Relaxed crystal structures

CsLiS (P4/nmm), relaxed in PBE:
{"group": "P4/nmm", "origin": 2, "cell": {"a": 4.472, "c": 8.106}, "sites": [["Cs", "2c", 0.25, 0.25, 0.671], ["S", "2c", 0.25, 0.25, 0.1553], ["Li", "2a", 0.75, 0.25, 0]]}

Cs3Sb (Fm-3m), no spin, relaxed in PBE:
{"group": "Fm-3m", "cell": {"a": 9.338}, "sites": [["Sb", "4a", 0, 0, 0], ["Cs", "4b", 0.5, 0.5, 0.5], ["Cs", "8c", 0.25, 0.25, 0.25]]}

CsMg4Sb3 (P4/mmm), no spin, relaxed in PBE:
{"group": "P4/mmm", "cell": {"a": 4.76, "c": 11.604}, "sites": [["Cs", "1a", 0, 0, 0], ["Sb", "1b", 0, 0, 0.5], ["Sb", "2h", 0.5, 0.5, 0.2078], ["Mg", "4i", 0, 0.5, 0.3418]]}

BaMgPt (P4/nmm), relaxed in PBE:
{"group": "P4/nmm", "origin": 2, "cell": {"a": 4.456, "c": 8.33}, "sites": [["Ba", "2c", 0.25, 0.25, 0.6621], ["Pt", "2c", 0.25, 0.25, 0.1962], ["Mg", "2a", 0.75, 0.25, 0]]}
